Relaxed structures: amorphous SiO2/HfO2 with an oxide layer of 50% Ac and 50% Ga

Each slab has the added oxide between SiO2 below and HfO2 above. Learned potentials melted, quenched and relaxed it. DFT then relaxed only its middle, for up to 12 steps.

A slab (Ac4Ga4Hf24O108Si24), relaxed in r2SCAN:
164
Lattice="10.5 0 0 0 10.5 0 0 0 29" pbc="T T F"
O 7.79 6.24 5.223
O 10.41 6.859 5.213
O 4.939 6.402 5.275
O 6.233 4.165 5.448
O 9.533 4.225 5.553
O 2.525 7.428 5.598
O 0.733 9.463 5.585
O 2.498 0.951 5.763
O 7.831 2.153 5.845
Si 6.339 5.727 5.778
Si 9.263 5.832 5.806
O 10.414 1.648 5.87
Si 0.988 7.881 5.934
O 5.089 1.95 6.007
Si 1.001 0.464 6.211
Si 6.422 2.822 6.316
Si 9.294 2.764 6.279
Si 3.802 6.824 6.39
Si 3.625 1.691 6.675
O 2.949 3.075 7.162
O 3.467 5.588 7.423
O 6.349 5.993 7.385
O 9.305 6.053 7.43
O 4.55 7.909 7.355
O 0.857 7.606 7.536
O 0.977 0.293 7.817
O 1.061 4.887 7.773
O 3.947 0.714 7.908
O 9.174 3.035 7.903
O 6.599 3.22 7.903
O 7.126 8.416 7.86
Si 2.572 4.368 8.036
Si 5.906 7.375 8.09
Si 0.24 6.236 8.166
O 9.079 9.995 8.549
O 6.504 0.295 8.653
Si 7.905 3.385 8.88
Si 7.565 9.588 8.879
Si 0.001 0.1 9.061
Si 4.953 0.685 9.18
O 10.452 1.633 9.584
O 3.001 4.116 9.553
O 5.593 7.119 9.647
O 10.396 6.428 9.721
O 8.292 4.723 9.766
O 4.716 2.124 9.986
O 7.813 2.341 10.181
O 4.421 10.064 10.188
O 7.375 8.828 10.323
O 0.53 9.765 10.341
O 0.347 4.076 10.416
Si 9.687 5.21 10.514
Si 0.591 2.525 10.742
Si 3.527 3.047 10.668
O 2.14 2.208 11.049
Si 6.364 7.692 10.987
O 8.811 0.107 11.385
Si 8.544 1.69 11.497
Si 10.111 9.654 11.692
O 6.888 6.442 11.821
Si 4.324 9.71 11.774
O 9.752 8.12 11.86
O 10.044 2.274 11.963
O 4.001 3.813 11.985
O 5.348 8.491 11.971
O 9.471 5.542 12.075
O 2.841 9.308 12.226
Ac 6.384 4.184 12.484
O 4.766 0.544 12.628
O 7.769 2.064 12.832
Si 9.943 6.909 12.916
O 0.229 10.286 13.079
O 0.933 6.695 13.44
Ga 1.966 9.911 13.653
Ac 1.838 4.48 13.97
Si 4.471 0.926 14.186
O 9.025 7.264 14.189
O 2.805 1.073 14.364
Hf 9.291 1.261 14.391
O 5.242 2.318 14.515
O 7.379 4.898 14.511
O 0.525 2.394 14.612
O 8.037 10.345 14.779
Ga 7.4 6.702 14.876
O 6.217 7.966 15.081
O 1.991 9.031 15.225
O 4.809 10.172 15.156
O 8.249 2.602 15.42
O 10.494 5.039 15.467
O 3.36 5.352 15.467
Ga 8.829 4.418 15.725
Ga 6.445 2.472 15.942
O 10.338 0.405 16.142
Hf 1.543 1.549 16.143
Hf 6.761 9.58 16.07
Ac 0.159 7.335 16.206
O 8.098 6.309 16.608
Hf 3.446 9.282 16.648
O 6.36 0.949 16.904
O 2.299 3.219 16.861
O 5.725 3.811 17.006
Hf 3.845 4.754 17.226
O 2.921 0.521 17.258
O 8.49 9.149 17.41
O 8.549 4.031 17.52
O 5.263 8.999 17.515
O 2.269 8.032 17.706
O 5.091 6.21 17.838
Hf 6.929 5.328 17.992
Hf 9.586 0.323 18.078
O 0.328 1.997 18.25
O 2.103 5.317 18.348
O 10.311 7.09 18.776
O 8.18 1.397 18.879
Hf 1.756 3.382 18.932
Ac 5.287 1.146 19.101
Hf 8.939 3.179 19.239
O 3.704 3.335 19.158
O 7.117 6.874 19.282
Hf 5.224 7.941 19.296
Hf 8.666 8.144 19.267
Hf 1.881 7.07 19.381
O 10.211 9.701 19.556
O 7.233 4.17 19.678
O 3.961 9.612 19.735
O 0.107 4.223 19.77
O 6.995 9.432 19.762
O 3.709 6.816 19.94
O 1.871 2.957 21.346
O 5.369 2.955 21.346
O 8.87 2.956 21.348
O 1.868 8.206 21.348
O 5.37 8.206 21.35
O 8.87 8.206 21.35
O 1.871 0.231 21.542
O 5.373 0.23 21.542
O 8.87 0.23 21.547
O 1.873 5.481 21.54
O 5.37 5.481 21.543
O 8.871 5.479 21.546
Hf 0.122 4.367 21.831
Hf 3.621 4.367 21.831
Hf 7.119 4.367 21.831
Hf 0.121 9.617 21.834
Hf 3.621 9.618 21.831
Hf 7.12 9.617 21.836
Hf 1.872 1.703 22.93
Hf 5.371 1.702 22.93
Hf 8.871 1.702 22.931
Hf 1.872 6.951 22.93
Hf 5.37 6.952 22.932
Hf 8.872 6.952 22.932
O 0.121 2.993 23.301
O 3.62 2.995 23.303
O 7.117 2.994 23.302
O 0.121 8.242 23.304
O 3.617 8.245 23.302
O 7.12 8.244 23.307
O 0.121 0.554 23.357
O 3.622 0.555 23.356
O 7.12 0.554 23.361
O 0.124 5.802 23.355
O 3.621 5.804 23.359
O 7.119 5.805 23.356

A slab (Ac4Ga4Hf24O108Si24), relaxed in r2SCAN:
164
Lattice="10.5 0 0 0 10.5 0 0 0 29" pbc="T T F"
O 7.074 5.351 5.243
O 8.519 3.264 5.314
O 4.987 6.878 5.403
O 9.658 9.838 5.434
O 0.181 1.954 5.582
O 0.359 4.674 5.594
O 10.15 7.222 5.605
O 5.812 2.971 5.681
O 3.707 4.437 5.717
O 2.232 6.563 5.672
O 7.643 7.976 5.683
Si 7.146 3.866 5.911
Si 6.57 6.749 5.893
Si 9.993 3.36 6.005
Si 3.713 6.039 6.065
Si 9.18 8.419 6.11
Si 0.029 0.477 6.234
Si 0.732 6.16 6.174
O 3.584 1.677 6.326
Si 4.358 3.107 6.415
O 1.559 10.446 6.442
Si 2.772 0.63 7.284
O 7.267 3.893 7.536
O 6.54 6.491 7.481
O 9.819 3.483 7.616
O 9.779 0.637 7.678
O 3.912 6.239 7.669
O 9.44 8.628 7.729
O 0.684 6.24 7.804
O 3.672 9.899 7.886
O 4.418 3.445 7.985
O 2.139 1.494 8.512
Si 8.556 4.02 8.491
Si 5.299 6.483 8.493
O 8.817 5.601 8.814
Si 9.726 9.904 8.754
O 5.14 7.933 9.096
Si 10.386 6.056 9.202
Si 4.269 9.268 9.267
Si 4.504 3.882 9.539
O 5.335 5.279 9.524
O 0.517 9.85 9.703
O 8.307 9.971 9.667
Si 2.144 2.255 9.934
O 8.628 3.235 9.913
O 2.905 3.71 9.886
O 5.473 10.195 9.915
O 0.381 7.366 10.024
O 2.899 8.762 10.018
O 0.267 4.851 10.218
O 0.624 2.348 10.424
Si 1.322 8.633 10.447
Si 6.955 9.802 10.629
Si 10.066 3.51 10.805
O 5.255 3.304 10.89
O 2.969 1.387 11.053
O 6.787 8.231 11.146
O 4.898 6.247 11.857
O 7.094 0.206 11.96
O 1.391 8.688 12.056
Si 5.759 7.547 12.213
O 9.553 3.439 12.284
Ga 4.692 4.512 12.305
Ac 7.379 2.606 12.497
Si 3.28 1.884 12.56
O 4.555 8.638 12.556
O 3.229 3.526 12.83
Ga 2.822 8.129 13.011
O 4.672 1.446 13.256
O 2.075 1.439 13.589
O 6.641 7.386 13.607
O 5.929 4.461 13.678
O 2.668 6.449 13.835
O 10.433 6.19 13.957
Ac 5.79 10.037 14.28
O 2.673 9.248 14.542
O 8.017 1.628 14.622
Ga 1.463 0.138 14.698
Si 1.327 6.039 14.698
O 10.147 10.386 14.822
Hf 5.924 6.003 15.05
Ac 9.296 7.694 15.272
Ac 3.35 2.825 15.408
O 4.795 7.705 15.528
Si 8.91 0.701 15.554
O 1.454 4.734 15.697
O 1.274 7.304 15.826
O 7.731 5.79 15.868
Ga 3.033 7.91 15.921
O 7.92 9.921 15.934
O 4.519 4.909 15.973
O 4.635 0.64 16.108
O 1.678 0.875 16.407
O 9.228 1.231 17.141
O 6.28 3.701 17.548
O 2.914 9.008 17.48
O 9.68 3.898 17.636
O 9.798 6.427 17.575
O 2.822 3.72 17.734
O 2.896 6.31 17.696
O 6.338 9.068 17.74
O 9.957 9.217 17.735
Hf 0.993 5.008 17.782
Hf 8.004 5.054 17.8
O 6.157 6.281 17.768
Hf 4.692 10.255 17.825
Hf 4.547 4.974 17.976
Hf 1.26 10.237 17.999
Hf 8.034 10.16 18.095
O 6.188 1.123 18.501
O 3.263 0.759 18.812
Si 6.27 2.713 18.897
Hf 9.646 2.391 19.093
Hf 2.888 7.6 19.244
Hf 6.29 7.62 19.238
Hf 9.927 7.642 19.207
Hf 2.642 2.533 19.345
O 7.769 3.286 19.349
O 4.75 3.231 19.403
O 0.901 3.575 19.354
O 8.117 8.614 19.438
O 0.884 1.09 19.455
O 1.214 8.745 19.479
O 4.562 8.757 19.489
O 8.095 6.096 19.585
O 1.061 6.199 19.575
O 8.498 0.778 19.675
O 4.522 6.154 19.72
O 2.829 2.057 21.32
O 6.334 2.053 21.32
O 9.831 2.056 21.323
O 2.828 7.307 21.322
O 6.333 7.304 21.317
O 9.834 7.305 21.317
O 2.832 4.778 21.517
O 6.332 4.776 21.51
O 9.833 4.777 21.519
O 2.831 10.029 21.519
O 6.333 10.025 21.513
O 9.831 10.028 21.514
Hf 1.08 0.643 21.806
Hf 4.582 0.641 21.802
Hf 8.082 0.643 21.804
Hf 1.082 5.893 21.805
Hf 4.582 5.892 21.801
Hf 8.082 5.891 21.8
Hf 2.832 3.305 22.906
Hf 6.332 3.306 22.903
Hf 9.831 3.305 22.909
Hf 2.831 8.556 22.907
Hf 6.332 8.554 22.903
Hf 9.831 8.554 22.903
O 1.081 2.011 23.28
O 4.581 2.009 23.275
O 8.082 2.01 23.279
O 1.082 4.453 23.333
O 4.583 4.451 23.328
O 8.078 4.453 23.33
O 1.079 7.26 23.28
O 4.584 7.258 23.276
O 8.083 7.26 23.273
O 1.079 9.703 23.331
O 4.582 9.7 23.329
O 8.08 9.702 23.33

A slab (Ac4Ga4Hf24O108Si24), relaxed in r2SCAN:
164
Lattice="10.5 0 0 0 10.5 0 0 0 29" pbc="T T F"
O 1.726 0.815 5.204
O 8.563 4.352 5.257
O 8.873 7.211 5.337
O 9.904 9.843 5.325
O 4.494 1.259 5.402
O 7.326 1.817 5.528
O 9.898 2.016 5.562
O 2.766 3.223 5.585
O 5.592 3.574 5.809
Si 0.227 0.651 5.866
Si 2.967 1.622 5.896
Si 8.563 2.838 5.943
Si 8.208 5.837 5.913
O 6.58 5.995 5.866
Si 5.797 2.002 6.07
O 1.761 5.754 6.09
Si 9.53 8.482 6.152
Si 2.728 4.519 6.538
Si 5.654 4.928 6.674
O 0.451 7.987 6.706
O 4.114 5.325 6.8
Si 1.43 6.865 7.241
O 8.553 8.902 7.366
O 0.432 0.506 7.481
O 2.876 1.287 7.49
O 8.64 5.703 7.484
O 5.712 1.647 7.641
O 8.455 3.114 7.557
O 2.737 7.598 7.871
O 2.188 3.916 7.954
O 6.353 4.644 8.121
Si 7.969 4.474 8.331
Si 1.719 0.686 8.465
O 0.811 6.047 8.493
O 6.681 10.021 8.784
O 4.489 8.85 8.921
Si 8.082 9.222 8.863
O 1.987 9.692 8.982
Si 1.462 4.707 9.18
Si 2.966 8.464 9.161
Si 5.701 2.038 9.27
O 9.078 10.461 9.372
Si 5.379 9.878 9.732
O 4.742 0.863 9.848
O 1.528 1.354 9.942
O 7.173 1.796 9.928
O 0.228 3.93 9.855
O 8.254 4.412 9.89
O 5.213 3.427 9.986
O 8.098 8.156 10.062
O 2.54 4.769 10.362
Si 8.439 0.955 10.47
O 2.769 7.773 10.625
Si 9.437 3.723 10.751
O 5.804 6.037 10.812
O 9.384 2.13 11.052
Si 5.47 4.507 11.212
O 5.639 9.294 11.19
Si 2.126 1.012 11.45
Si 8.49 8.745 11.58
O 3.028 10.133 11.638
O 3.004 2.34 11.722
O 8.116 10.409 11.699
Si 2.744 3.967 11.796
Ga 5.854 7.545 11.785
O 9.959 8.398 11.966
Si 2.968 8.531 12.048
O 6.686 3.916 12.125
O 9.279 4.367 12.248
O 4.205 4.522 12.227
O 7.415 8.098 12.613
O 1.079 0.817 12.698
O 1.518 4.231 12.755
O 4.279 7.83 12.826
Si 7.85 4.33 13.141
O 1.888 8.346 13.218
O 7.875 5.766 13.838
Ac 10.328 7.046 13.922
Ac 6.419 10.42 13.933
Ac 0.149 2.84 14.138
O 7.976 3.124 14.222
Hf 1.701 10.171 14.382
O 3.721 9.892 14.655
Ga 4.235 8.123 14.807
O 6.048 8.084 14.962
O 8.423 0.278 15.069
O 0.341 5.023 15.121
O 0.292 9.192 15.28
O 1.612 1.378 15.352
O 5.598 1.672 15.404
O 5.725 4.85 15.374
Hf 7.156 6.501 15.645
O 8.746 7.651 15.842
Hf 6.745 3.18 15.963
O 3.658 7.052 16.156
Hf 9.006 9.552 16.444
O 2.852 4.052 16.494
O 8.177 4.748 16.505
Ga 1.28 4.968 16.626
Ac 3.556 1.429 16.858
Hf 4.398 5.216 16.909
O 2.776 9.693 17.246
O 7.211 9.682 17.436
O 6.294 6.377 17.455
O 5.24 3.462 17.641
O 1.475 6.575 17.555
O 7.577 2.549 17.723
O 0.318 3.877 17.783
Hf 3.033 8.017 18.058
O 9.933 10.09 18.188
Hf 8.819 4.206 18.274
O 4.083 5.979 18.755
O 5.064 1.017 18.888
O 4.825 8.422 18.955
O 9.404 5.937 19.055
Hf 6.285 9.851 19.119
Hf 6.235 2.604 19.223
O 9.592 2.449 19.358
Hf 0.76 6.293 19.41
Hf 5.907 6.625 19.355
Ga 0.875 3.03 19.467
O 1.443 1.269 19.73
O 7.059 4.574 19.698
Hf 9.959 0.534 19.785
O 1.859 7.99 19.776
O 7.502 0.973 19.901
O 1.76 4.606 19.884
O 7.194 8.148 19.907
O 0.646 2.912 21.495
O 5.896 2.912 21.502
O 0.644 6.413 21.497
O 5.893 6.415 21.502
O 0.643 9.912 21.497
O 5.892 9.913 21.503
O 3.175 2.913 21.695
O 8.423 2.914 21.699
O 3.172 6.412 21.696
O 8.421 6.416 21.7
O 3.171 9.913 21.696
O 8.421 9.914 21.699
Hf 2.061 1.163 21.98
Hf 7.31 1.164 21.987
Hf 2.062 4.661 21.98
Hf 7.311 4.664 21.986
Hf 2.059 8.162 21.98
Hf 7.308 8.164 21.989
Hf 4.646 2.912 23.086
Hf 9.899 2.913 23.084
Hf 4.644 6.412 23.086
Hf 9.897 6.413 23.083
Hf 4.643 9.912 23.087
Hf 9.897 9.913 23.083
O 0.692 1.164 23.451
O 3.499 1.164 23.509
O 5.941 1.162 23.459
O 8.752 1.164 23.512
O 0.693 4.661 23.451
O 3.5 4.663 23.51
O 5.941 4.662 23.456
O 8.753 4.665 23.511
O 0.692 8.163 23.454
O 3.499 8.163 23.508
O 5.94 8.163 23.461
O 8.752 8.165 23.512

A slab (Ac4Ga4Hf24O108Si24), relaxed in r2SCAN:
164
Lattice="10.5 0 0 0 10.5 0 0 0 29" pbc="T T F"
O 9.453 1.031 5.136
O 2.692 1.472 5.149
O 0.976 9.902 5.128
O 9.105 8.671 5.335
O 3.424 9.337 5.321
O 3.265 4.152 5.371
O 4.354 6.725 5.394
O 8.498 3.562 5.518
Si 9.963 10.041 5.648
Si 2.359 10.477 5.743
O 0.69 3.065 5.766
O 5.934 4.643 5.806
Si 9.647 2.476 5.931
Si 2.338 2.895 5.899
O 8.193 6.123 5.862
Si 4.397 5.188 6.009
Si 4.208 8.184 6.141
Si 7.524 4.675 6.246
O 5.645 8.907 6.42
Si 8.807 7.499 6.468
O 10.143 7.243 7.331
O 9.979 10.101 7.27
O 2.252 0.192 7.375
O 9.347 2.107 7.494
O 2.799 2.696 7.455
O 3.351 7.867 7.494
O 7.481 0.161 7.622
O 3.961 5.355 7.577
O 7.769 8.031 7.575
Si 6.704 9.219 7.605
O 7.533 4.379 7.832
Si 9.003 0.622 8.051
Si 2.952 1.328 8.32
Si 3.072 6.487 8.33
O 1.5 6.109 8.463
O 4.458 0.77 8.584
Si 0.165 7.016 8.819
O 5.863 9.097 8.979
Si 7.263 4.085 9.392
O 9.151 0.167 9.596
O 9.754 6.002 9.636
O 2.077 1.533 9.658
O 6.595 2.635 9.705
O 0.099 8.405 9.713
Si 4.893 10.168 9.715
O 6.231 5.252 9.839
O 3.797 6.511 9.806
O 0.782 3.84 10.031
O 8.576 3.986 10.335
Si 9.46 9.306 10.481
O 3.668 9.54 10.483
Si 10.011 4.717 10.573
Si 1.492 2.572 10.742
Si 5.066 5.99 10.654
O 5.843 0.398 10.846
O 8.18 8.351 10.839
Si 6.544 1.819 11.118
O 5.752 7.254 11.436
O 0.301 1.897 11.595
O 2.794 2.97 11.653
O 8.015 1.584 11.77
O 4.546 5.012 11.849
O 9.825 10.02 11.901
Si 7.207 7.816 12.036
O 5.517 2.633 12.125
O 10.338 5.087 12.082
Si 9.533 1.108 12.226
Si 4.133 3.511 12.385
Ac 3.955 9.052 12.749
O 7.863 6.597 12.909
O 6.671 8.951 13.047
O 2.235 7.718 13.367
Ga 9.464 5.702 13.524
O 9.578 1.353 13.803
O 3.951 3.662 13.965
O 8.725 4.234 14.354
Ac 6.353 4.982 14.483
O 10.363 6.713 14.692
O 2.859 10.048 14.832
Hf 1.309 7.956 15.031
Hf 8.899 2.413 15.289
O 6.883 2.7 15.358
Ac 7.293 9.075 15.382
O 4.683 8.312 15.462
O 0.125 9.441 15.709
Ac 2.661 4.225 15.981
O 4.661 5.612 15.973
Si 3.905 9.697 15.977
O 5.239 0.167 16.052
O 7.365 6.711 16.079
O 8.515 0.606 16.303
O 2.269 6.763 16.401
Ga 5.825 1.802 16.505
O 10.311 3.043 16.565
O 4.468 2.929 17.022
Hf 4.112 7.118 17.148
O 3.205 9.191 17.369
Hf 9.902 10.014 17.404
O 8.542 8.684 17.659
O 5.898 8.262 17.84
Hf 7.499 6.986 18.014
O 1.89 1.873 18.136
O 6.577 2.03 18.197
O 1.07 4.971 18.324
O 3.904 5.267 18.344
O 6.922 5.053 18.399
O 0.663 8.462 18.371
Hf 0.187 2.894 18.503
Hf 5.381 3.77 18.631
Ga 0.305 6.673 18.747
O 9.572 1.099 18.795
O 9.101 6.283 19.168
O 3.889 7.603 19.356
Hf 2.336 8.861 19.514
Hf 7.824 1.653 19.724
O 9.104 3.401 19.676
Hf 5.533 8.804 19.734
O 3.961 10.29 19.709
Hf 2.876 1.503 19.816
Hf 2.563 4.966 19.795
O 3.938 3.287 19.941
Ga 8.069 4.877 19.974
O 1.442 0.037 20.243
O 1.515 6.834 20.202
O 6.584 7.145 20.174
O 6.722 10.454 20.198
O 1.414 3.318 20.259
O 6.663 3.394 20.306
O 2.654 1.682 21.881
O 7.905 1.682 21.882
O 2.654 5.176 21.879
O 7.903 5.178 21.883
O 2.653 8.681 21.876
O 7.902 8.68 21.881
O 0.126 1.685 22.077
O 5.376 1.677 22.07
O 0.124 5.18 22.075
O 5.376 5.174 22.075
O 0.125 8.681 22.076
O 5.375 8.676 22.073
Hf 1.244 3.433 22.365
Hf 6.494 3.426 22.363
Hf 1.239 6.93 22.36
Hf 6.49 6.926 22.364
Hf 1.241 10.432 22.363
Hf 6.492 10.428 22.363
Hf 3.908 1.676 23.464
Hf 9.157 1.681 23.468
Hf 3.905 5.174 23.464
Hf 9.156 5.179 23.467
Hf 3.903 8.675 23.461
Hf 9.153 8.679 23.466
O 2.613 3.43 23.84
O 7.862 3.43 23.84
O 2.609 6.931 23.832
O 7.859 6.933 23.839
O 2.61 10.427 23.836
O 7.86 10.43 23.838
O 5.055 3.423 23.889
O 10.305 3.433 23.893
O 5.05 6.924 23.888
O 10.301 6.929 23.889
O 5.052 10.426 23.886
O 10.302 10.432 23.888

A slab (Ac4Ga4Hf24O108Si24), relaxed in r2SCAN:
164
Lattice="10.5 0 0 0 10.5 0 0 0 29" pbc="T T F"
O 9.097 1.572 5.067
O 8.231 4.339 5.155
O 7.171 6.848 5.157
O 8.261 9.441 5.213
O 0.413 10.182 5.456
Si 9.341 0.075 5.718
O 5.529 4.785 5.827
Si 7.1 5.345 5.837
Si 7.196 8.347 5.845
O 3.192 10.084 5.808
Si 8.939 3.014 5.859
O 5.653 8.899 5.862
O 5.599 0.946 6.041
O 2.897 3.779 6.28
O 10.487 3.394 6.37
Si 4.717 10.113 6.428
Si 1.708 10.411 6.44
O 1.726 1.472 6.878
O 7.702 2.66 6.882
Si 1.526 3.075 6.944
Si 4.393 4.19 6.886
Si 6.295 1.896 7.179
O 9.164 0.213 7.336
O 7.541 5.536 7.397
O 7.702 8.119 7.374
O 5.116 2.912 7.582
O 1.435 9.415 7.696
O 4.487 10.1 8.037
O 4.138 5.215 8.118
Si 7.386 6.855 8.341
O 6.744 0.899 8.371
O 1.603 3.578 8.477
Si 8.28 0.438 8.656
O 5.848 6.997 8.84
Si 4.448 6.316 9.239
O 3.598 7.709 9.192
Si 1.246 9.935 9.246
O 0.88 1.029 9.363
O 8.772 1.819 9.388
Si 4.114 9.261 9.389
O 8.496 7.006 9.529
O 7.999 9.739 9.739
Si 1.473 2.535 9.781
O 0.227 8.798 9.895
O 2.693 9.823 10.023
Si 9.744 7.538 10.416
O 5.357 9.495 10.385
O 2.849 2.215 10.593
O 0.192 6.218 10.592
O 4.373 5.582 10.662
O 0.593 3.507 10.756
Si 6.809 10.033 10.89
Si 8.362 1.918 10.974
O 6.919 1.131 11.171
Si 0.661 4.941 11.507
O 9.531 1.069 11.61
O 8.224 3.442 11.559
O 2.111 5.385 12.035
O 9.447 7.98 11.96
Si 2.869 1.563 12.116
Si 3.715 5.824 12.146
O 7.181 9.201 12.225
O 1.511 0.673 12.257
O 4.15 0.675 12.526
O 3.748 7.369 12.493
Ac 1.75 8.571 12.499
O 10.211 4.744 12.832
Si 8.773 3.889 13.035
Si 8.489 8.757 13.097
Ga 10.427 1.035 13.164
O 2.747 2.787 13.188
O 4.362 4.829 13.244
O 9.356 9.985 13.715
O 9.14 2.512 13.814
O 7.838 4.824 13.903
Si 3.866 3.55 14.139
O 8.094 7.786 14.311
O 2.527 9.807 14.316
Hf 4.631 0.483 14.493
O 5.04 2.543 14.58
O 1.574 7.25 14.559
O 6.735 0.495 14.981
O 0.329 1.195 15.018
Ga 7.856 6.107 15.172
Hf 8.629 1.157 15.375
O 4.712 9.112 15.352
O 3.094 3.981 15.489
Ac 1.056 5.204 15.554
Hf 2.911 8.233 15.724
Ga 1.682 0.274 15.779
O 3.329 1.087 15.968
O 6.284 6.507 15.955
O 9.213 6.001 16.482
Ac 6.774 8.959 16.473
O 3.229 6.47 16.632
O 8.791 2.567 16.703
O 8.988 10.155 16.66
O 1.731 9.29 16.87
Ga 4.959 6.25 17.208
Ac 4.41 2.63 17.437
O 5.895 0.813 17.907
O 0.478 4.457 18.11
O 5.489 4.721 18.083
O 5.259 7.831 18.136
O 0.506 1.021 18.222
Hf 9.658 2.684 18.475
Hf 9.444 6.039 18.532
O 10.392 7.922 18.511
Hf 9.585 9.889 18.541
O 7.707 9.277 19.028
O 8.46 4.176 19.114
O 7.681 6.539 19.238
O 8.582 1.178 19.276
O 2.71 2.736 19.365
O 2.527 6.281 19.558
Hf 6.639 0.796 19.679
O 2.601 9.706 19.651
Hf 1.636 4.521 19.842
Hf 6.59 4.632 19.762
Hf 1.545 8.021 19.805
Hf 6.284 7.958 19.805
Hf 1.696 0.966 19.859
O 5.847 2.712 20.09
O 0.287 2.757 20.307
O 0.095 6.035 20.299
O 0.168 9.81 20.323
O 5.433 6.179 20.402
O 5.489 9.758 20.37
O 1.414 0.967 21.941
O 6.666 0.975 21.948
O 1.417 4.471 21.942
O 6.667 4.465 21.948
O 1.416 7.969 21.946
O 6.666 7.97 21.947
O 4.138 0.971 22.137
O 9.387 0.969 22.137
O 4.139 4.469 22.141
O 9.389 4.471 22.139
O 4.14 7.969 22.141
O 9.387 7.97 22.14
Hf 0.003 2.72 22.423
Hf 5.256 2.72 22.433
Hf 0.004 6.221 22.429
Hf 5.253 6.218 22.431
Hf 0.004 9.72 22.427
Hf 5.253 9.721 22.428
Hf 2.667 0.968 23.526
Hf 7.919 0.969 23.531
Hf 2.667 4.467 23.529
Hf 7.919 4.468 23.532
Hf 2.668 7.968 23.53
Hf 7.918 7.969 23.531
O 1.373 2.72 23.896
O 6.624 2.723 23.911
O 1.373 6.22 23.904
O 6.624 6.221 23.904
O 1.373 9.723 23.901
O 6.623 9.723 23.901
O 3.814 2.717 23.955
O 9.067 2.718 23.952
O 3.814 6.218 23.955
O 9.065 6.219 23.955
O 3.814 9.719 23.952
O 9.065 9.72 23.955

A slab (Ac4Ga4Hf24O108Si24), relaxed in r2SCAN:
164
Lattice="10.5 0 0 0 10.5 0 0 0 29" pbc="T T F"
O 8.393 4.509 5.028
O 8.244 7.063 5.018
O 7.973 9.884 5.103
O 0.347 5.81 5.239
O 7.394 2.097 5.37
O 5.726 4.216 5.503
O 3.001 4.612 5.532
Si 9.213 5.822 5.554
O 9.852 1.128 5.706
Si 7.237 3.66 5.807
Si 8.248 0.815 5.879
O 0.649 3.451 5.95
Si 8.273 8.459 5.859
Si 1.443 4.853 6.043
O 4.195 2.248 6.139
Si 4.308 3.884 6.226
O 9.821 8.393 6.296
Si 0.405 1.994 6.587
O 1.873 1.411 6.837
O 1.326 9.439 7.106
Si 3.43 1.327 7.227
O 9.158 5.789 7.181
O 7.431 8.527 7.275
O 3.8 10.243 7.331
O 7.784 0.582 7.433
O 7.485 3.846 7.42
O 1.698 5.361 7.573
Si 0.031 8.687 7.699
O 4.382 4.26 7.83
O 3.086 7.684 7.894
O 10.147 2.132 7.982
Si 2.68 9.255 7.954
Si 8.338 4.94 8.277
Si 7.905 9.722 8.313
Si 1.965 6.646 8.512
O 0.535 7.417 8.569
O 9.495 9.501 8.643
O 3.798 1.893 8.699
Si 4.152 3.376 9.248
O 9.343 4.169 9.287
O 7.723 6.101 9.274
Si 9.787 2.622 9.435
O 2.484 9.607 9.537
O 6.895 9.748 9.525
O 2.406 6.203 9.963
O 8.611 1.829 10.186
O 0.641 2.318 10.233
O 5.444 3.44 10.247
O 2.906 3.629 10.277
Si 7.894 6.674 10.777
O 8.57 8.148 11.098
Si 2.732 9.669 11.126
Si 1.619 3.155 11.164
Si 1.773 5.894 11.404
O 3.652 0.457 11.488
O 0.854 4.56 11.523
O 6.415 6.845 11.483
Ac 5.851 9.655 11.497
O 0.685 7.066 11.731
O 3.609 8.432 11.737
Si 8.366 1.615 11.779
Si 5.785 3.131 11.838
O 6.71 1.754 11.88
O 8.47 5.703 11.921
O 1.284 9.691 11.885
O 8.561 0.016 12.042
O 1.791 2.338 12.53
O 2.934 5.761 12.464
Si 8.591 8.981 12.511
O 6.612 4.289 12.56
Si 0.835 8.338 12.684
O 9.243 2.435 12.793
O 4.554 2.879 12.791
Si 6.857 5.87 12.857
Ga 3.381 1.59 12.976
O 9.927 8.731 13.374
O 7.276 8.802 13.412
Hf 3.74 7.186 13.565
O 5.493 6.363 13.692
O 1.849 8.059 13.864
Ac 9.694 4.676 13.977
O 7.742 6.251 14.245
Ac 0.47 0.746 14.537
O 3.106 0.69 14.489
O 4.766 8.745 14.675
O 0.262 2.972 15.168
Hf 6.57 7.712 15.185
O 3.123 6.281 15.285
O 0 6.564 15.652
Ga 1.613 7.366 15.767
O 9.08 0.613 15.988
O 8.123 3.433 15.962
Hf 3.624 9.976 16.015
O 1.864 9.194 16.127
O 5.564 6.687 16.613
O 4.859 3.709 16.738
O 7.607 8.588 16.652
Hf 9.79 2.693 16.887
Ga 6.612 3.004 16.892
O 0.961 1.301 17.104
Hf 3.891 5.619 17.084
O 3.748 0.948 17.429
O 6.499 1.137 17.417
O 4.789 9.119 17.459
O 2.213 6.874 17.565
Hf 8.148 10.465 17.632
O 0.084 4.271 17.802
Ga 3.856 2.704 17.984
Ac 9.849 6.983 17.981
O 2.774 4.153 18.229
O 7.567 6.459 18.344
O 9.211 1.496 18.472
O 6.936 3.669 18.525
Hf 6.04 7.75 18.49
Hf 5.152 0.214 18.911
Hf 0.637 0.599 18.856
O 4.388 6.484 18.912
O 1.803 9.458 19.121
O 6.871 9.563 19.061
O 9.647 9.593 19.169
Hf 2.736 7.786 19.35
Hf 1.142 4.229 19.471
O 4.578 2.093 19.558
Hf 7.463 4.965 19.732
O 9.447 5.285 19.768
O 4.51 9.024 19.947
O 0.778 2.276 19.956
O 1.226 6.303 19.959
O 6.346 6.555 20.642
O 8.705 7.617 20.945
O 8.164 3.537 21.116
O 3.031 4.011 21.215
O 5.662 0.63 21.324
O 5.559 4.077 21.334
O 3.098 7.481 21.339
Hf 9.456 9.541 21.289
O 3.048 0.632 21.375
O 8.369 0.734 21.353
Hf 10.107 6.1 21.541
O 0.277 4.104 21.558
Hf 4.538 2.358 21.711
Hf 4.644 5.891 21.741
Hf 9.706 2.302 21.818
O 0.349 0.445 21.883
O 0.37 8.049 22.088
Hf 4.445 9.571 22.054
Hf 7.22 7.313 22.412
O 5.244 7.84 22.543
Hf 7.131 4.005 22.736
O 8.523 5.737 22.748
Hf 6.999 0.691 22.889
Hf 1.825 4.107 22.86
O 7.959 9.213 22.851
Hf 1.924 0.828 23.022
Hf 2.065 7.454 22.997
O 5.892 2.444 23.219
O 6.093 5.679 23.238
O 3.171 2.428 23.251
O 3.25 5.72 23.26
O 0.795 5.863 23.302
O 0.694 2.437 23.423
O 8.367 2.361 23.37
O 2.626 9.409 23.446
O 5.382 10.248 23.629
